Relaxed structures from a DFT study of the aqueous equilibrium [Ba(H2O)9]²⁺ + C4H4O6²⁻ ⇌ [Ba(C4H4O6)(H2O)7] + 2 H2O; ligand, in any protonation state: L-tartrate

They can include metastable forms and fragments. Learned potentials proposed many of the starting structures.

A dissolved species (1 Ba, 4 C, 18 H and 13 O atoms, singlet), relaxed in B3LYP-D4 in a continuum of water:
36
pbc="F F F"
Ba -0.66 -0.05 -0.698
O 1.262 -3.183 2.509
C 0.575 -2.267 2.014
O -0.338 -2.411 1.142
C 0.901 -0.825 2.461
O -0.183 0.029 2.108
C 2.205 -0.373 1.785
O 2.032 -0.43 0.372
C 2.642 1.042 2.235
O 2.809 1.897 1.315
O 2.817 1.226 3.459
H 1.054 -0.83 3.55
H 3.005 -1.066 2.099
O -1.998 2.147 0.662
O -2.437 -0.88 -2.796
O -2.832 -1.362 0.694
O 1.185 0.225 -2.825
O 0.628 2.481 -0.228
O 0.146 -2.731 -1.506
O -1.746 1.846 -2.635
H 1.444 2.334 0.31
H -2.121 -1.924 1.072
H 1.96 0.789 -2.673
H -1.189 2.672 0.498
H -2.285 2.584 -2.309
H -0.455 -3.301 -2.008
H -2.62 0.036 -3.077
H 2.516 0.339 0.016
H -2.722 2.67 0.288
H 1.55 -0.595 -3.193
H -3.306 -1.285 -2.655
H -1.195 2.232 -3.334
H -3.437 -1.977 0.253
H 0.891 3.07 -0.951
H -0.124 0.857 2.609
H 0.024 -2.987 -0.565

A dissolved species (1 Ba, 4 C, 16 H and 12 O atoms, singlet), relaxed in B3LYP-D4 in a continuum of water:
33
pbc="F F F"
Ba -0.106 0.028 0.893
O 2.049 -1.793 -2.554
C 1.15 -1.271 -3.279
O 0.662 -1.756 -4.322
C 0.628 0.113 -2.822
O 1.291 0.529 -1.631
C -0.891 0.112 -2.578
O -1.25 -0.821 -1.56
C -1.332 1.526 -2.138
O -1.525 1.71 -0.898
O -1.422 2.394 -3.032
H 0.836 0.823 -3.641
H -1.397 -0.132 -3.524
O 0.11 -1.695 3.195
O -0.798 0.991 3.529
O 1.283 -2.269 0.069
O 2.473 0.573 1.864
O 0.304 2.894 0.745
O -2.693 -0.896 1.44
H 2.071 -0.055 -1.556
H -1.21 -1.723 -1.912
H -0.432 -2.492 3.299
H -0.294 -1.034 3.786
H -1.707 1.265 3.727
H -0.24 1.648 3.973
H 1.62 -2.16 -0.852
H 2.014 -2.659 0.569
H 2.79 1.472 2.043
H 2.956 0.008 2.487
H 0.014 3.501 1.443
H -0.424 2.888 0.087
H -3.096 -0.957 2.319
H -3.435 -0.762 0.83

A dissolved species (1 Ba, 4 C, 14 H and 11 O atoms, singlet), relaxed in B3LYP-D4 in a continuum of water:
30
pbc="F F F"
Ba -0.683 -0.853 -0.195
O 2.004 -1.454 -0.399
C 2.845 -0.547 -0.131
O 4.014 -0.47 -0.572
C 2.372 0.606 0.786
O 1.269 0.143 1.566
C 1.972 1.81 -0.082
O 0.971 1.405 -1.013
C 1.473 3.006 0.766
O 0.305 3.423 0.509
O 2.258 3.471 1.621
H 3.207 0.903 1.435
H 2.875 2.151 -0.619
O -1.606 0.138 -2.648
O -1.723 1.553 0.827
O -3.382 -1.672 -0.127
O -0.568 -3.317 -1.522
O -1.081 -2.108 2.264
H 1.106 0.751 2.304
H 0.339 2.149 -1.05
H -2.217 -0.313 -3.251
H -1.06 0.7 -3.22
H -1.062 2.279 0.723
H -2.569 1.932 0.545
H -4.029 -1.414 -0.801
H -3.895 -1.752 0.692
H 0.233 -3.688 -1.924
H -1.298 -3.837 -1.891
H -1.678 -2.846 2.462
H -0.392 -2.15 2.945

A dissolved species (1 Ba, 4 C, 16 H and 12 O atoms, singlet), relaxed in B3LYP-D4 in a continuum of water:
33
pbc="F F F"
Ba 0.552 0.509 -0.536
O 0.52 1.735 1.939
C -0.121 1.19 2.884
O -0.597 1.774 3.885
C -0.39 -0.329 2.774
O 0.588 -0.905 1.907
C -1.81 -0.549 2.229
O -1.941 0.134 0.986
C -2.151 -2.051 2.069
O -2.075 -2.769 3.089
O -2.498 -2.426 0.91
H -0.325 -0.77 3.778
H -2.522 -0.137 2.967
O 2.004 -1.957 -0.886
O 1.395 0.944 -3.245
O 1.078 3.197 -1.336
O -1.696 1.324 -2.009
O -0.752 -2.011 -1.168
O 3.326 0.991 -0.344
H -1.409 -2.211 -0.457
H 0.435 3.92 -1.282
H -1.684 1.854 -2.82
H 2.586 -2.145 -1.638
H 2.282 0.698 -3.55
H 3.987 0.337 -0.619
H -2.474 -0.454 0.419
H 1.209 3.047 -2.288
H 0.812 0.739 -3.992
H 1.155 -2.394 -1.098
H 3.709 1.849 -0.584
H -1.215 -2.168 -2.004
H 0.592 -1.869 2.012
H -2.57 0.905 -1.994

A dissolved species with 12 outer waters (1 Ba, 4 C, 38 H and 23 O atoms, singlet), relaxed in B3LYP-D4 in a continuum of water:
66
pbc="F F F"
Ba -0.085 -0.817 -0.13
O 2.622 -1.472 -0.273
C 3.426 -0.523 -0.033
O 4.562 -0.379 -0.543
C 2.933 0.576 0.935
O 1.839 0.072 1.68
C 2.505 1.803 0.097
O 1.515 1.345 -0.802
C 2.025 2.941 1.024
O 0.799 3.24 1.055
O 2.915 3.489 1.724
H 3.765 0.865 1.594
H 3.39 2.176 -0.445
O -1.121 0.498 -2.378
O -1.201 1.403 1.223
O -2.909 -1.602 -0.258
O 0.047 -3.58 -0.802
O -1.456 -1.997 2.072
H 1.745 0.525 2.563
H 1.28 2.006 -1.495
H -1.403 -0.106 -3.109
H -0.573 1.212 -2.767
H -0.472 2.07 1.167
H -1.886 1.709 0.582
H -3.67 -0.98 -0.29
H -2.796 -1.857 0.679
H 0.881 -3.746 -1.298
H -0.705 -3.726 -1.417
H -0.996 -2.846 2.26
H -1.379 -1.405 2.849
O 1.384 1.05 4.114
H 0.417 0.871 4.099
H 1.486 2.027 4.2
O -2.87 2.041 -0.884
H -2.348 1.471 -1.496
H -3.695 1.538 -0.715
O -1.264 0.287 3.69
H -1.99 0.583 4.259
H -1.378 0.77 2.832
O 4.947 -1.916 -2.816
H 4.242 -2.585 -2.746
H 4.83 -1.376 -1.996
O 2.63 -3.61 -1.867
H 2.745 -2.828 -1.261
H 3.131 -4.329 -1.452
O -0.964 4.184 -0.902
H -0.342 3.887 -0.202
H -1.73 3.582 -0.82
O 1.936 3.774 4.239
H 2.286 3.806 3.311
H 1.155 4.347 4.231
O -1.873 -1.42 -4.166
H -2.084 -2.161 -3.548
H -2.697 -1.248 -4.645
O -0.063 -4.367 1.855
H -0.543 -5.201 1.97
H -0.029 -4.219 0.881
O 0.415 2.81 -2.782
H -0.106 3.443 -2.222
H 0.842 3.333 -3.476
O -4.975 0.269 -0.376
H -5.649 0.135 -1.062
H -5.474 0.381 0.449
O -2.319 -3.359 -2.246
H -2.97 -4.06 -2.399
H -2.681 -2.801 -1.512

A dissolved species with 12 outer waters (1 Ba, 4 C, 40 H and 24 O atoms, singlet), relaxed in B3LYP-D4 in a continuum of water:
69
pbc="F F F"
Ba 0.314 0.466 0.109
O 2.089 -2.024 -3.139
C 1.402 -1.295 -3.915
O 0.804 -1.681 -4.944
C 1.299 0.201 -3.547
O 1.993 0.493 -2.338
C -0.168 0.645 -3.388
O -0.828 -0.123 -2.39
C -0.193 2.137 -2.987
O -0.347 2.388 -1.752
O -0.02 2.981 -3.89
H 1.736 0.769 -4.387
H -0.671 0.537 -4.359
O 0.993 -0.89 2.551
O -0.639 1.932 2.31
O 1.6 -2.012 -0.418
O 2.789 1.413 1.133
O -0.042 4.622 -0.274
O -2 -1.001 0.77
H 2.657 -0.207 -2.214
H -1.124 -0.998 -2.768
H 0.653 -1.77 2.822
H 0.859 -0.323 3.325
H -1.265 1.363 2.815
H -0.007 2.327 2.953
H 1.727 -2.076 -1.393
H 2.502 -1.816 -0.07
H 2.675 2.402 1.094
H 2.834 1.215 2.081
H -0.83 4.515 0.299
H -0.128 3.876 -0.921
H -1.652 -1.924 0.767
H -2.265 -0.774 1.688
O -1.625 -2.409 -3.53
H -1.424 -3.191 -2.954
H -0.92 -2.408 -4.204
O 4.061 -0.992 0.3
H 3.771 -0.088 0.545
H 4.537 -1.32 1.077
O -2.701 0.294 3.11
H -3.012 0.017 3.984
H -3.392 0.905 2.748
O -4.33 2.074 1.838
H -5.048 2.488 2.341
H -3.689 2.802 1.658
O 1.56 -4.693 -3.064
H 2.238 -5.072 -2.485
H 1.798 -3.732 -3.143
O 1.225 3.273 3.837
H 1.898 2.754 4.306
H 0.889 3.901 4.496
O 0.033 -3.443 3.252
H 0.693 -4.06 3.606
H -0.705 -3.476 3.882
O 2.172 4.042 1.264
H 1.374 4.244 0.712
H 1.829 3.928 2.174
O -2.251 3.914 1.42
H -1.634 3.228 1.79
H -2.33 4.586 2.116
O -0.586 -3.375 0.533
H 0.252 -2.949 0.232
H -0.42 -3.594 1.474
O -0.979 -4.569 -1.973
H -0.886 -4.263 -1.045
H -0.053 -4.676 -2.3
O -3.403 0.329 -1.272
H -2.607 0.356 -1.839
H -3.083 -0.192 -0.505

A dissolved species with 12 outer waters (1 Ba, 4 C, 42 H and 25 O atoms, singlet), relaxed in B3LYP-D4 in a continuum of water:
72
pbc="F F F"
Ba -0.57 -0.485 -0.297
O 2.706 -3.078 2.23
C 1.714 -2.384 1.927
O 0.785 -2.722 1.127
C 1.624 -0.964 2.527
O 0.286 -0.508 2.425
C 2.571 -0.038 1.739
O 2.174 -0.1 0.384
C 2.549 1.393 2.322
O 2.155 2.335 1.576
O 2.928 1.522 3.512
H 1.95 -1.002 3.576
H 3.6 -0.416 1.867
O -2.233 1.113 1.58
O -2.117 -2.003 -2.405
O -2.6 -2.21 0.79
O 0.474 0.354 -2.902
O 0.189 2.308 -0.248
O 1.172 -2.692 -1.54
O -2.829 0.898 -1.553
H 0.879 2.295 0.465
H -2.271 -3.12 0.589
H 0.864 1.255 -2.856
H -2.472 1.924 1.08
H -2.809 1.831 -1.257
H 0.581 -3.376 -1.927
H -2.104 -1.372 -3.158
H 2.82 0.346 -0.209
H -3.076 0.703 1.826
H 1.237 -0.218 -3.14
H -3.026 -1.937 -2.044
H -2.656 0.89 -2.516
H -3.402 -2.058 0.251
H 0.696 2.565 -1.048
H 0.094 0.244 3.049
H 1.25 -2.921 -0.588
O -2.313 3.24 -0.168
H -1.331 3.098 -0.181
H -2.466 4.19 -0.067
O -0.701 1.416 3.95
H -1.283 1.619 3.189
H -0.137 2.206 4.127
O 3.729 0.903 -1.615
H 4.693 0.967 -1.542
H 3.544 0.12 -2.192
O -1.195 -4.546 0.415
H -0.407 -4.045 0.719
H -1.077 -4.625 -0.555
O -0.86 -4.361 -2.365
H -0.988 -4.947 -3.125
H -1.423 -3.558 -2.52
O -1.915 0.178 -4.097
H -1.963 0.337 -5.051
H -0.965 0.291 -3.833
O -4.452 -1.236 -1.037
H -4.068 -0.34 -1.187
H -5.388 -1.185 -1.28
O 2.775 -1.201 -3.06
H 3.174 -1.687 -3.797
H 2.303 -1.871 -2.498
O 1.158 3.348 4.635
H 1.162 4.043 3.942
H 1.877 2.741 4.335
O 1.844 2.703 -2.428
H 2.104 3.427 -3.015
H 2.667 2.212 -2.19
O -1.87 -2.012 3.466
H -1.041 -1.554 3.217
H -2.311 -2.113 2.596
O 1.505 4.866 2.283
H 1.787 3.957 2.002
H 0.698 5.044 1.777
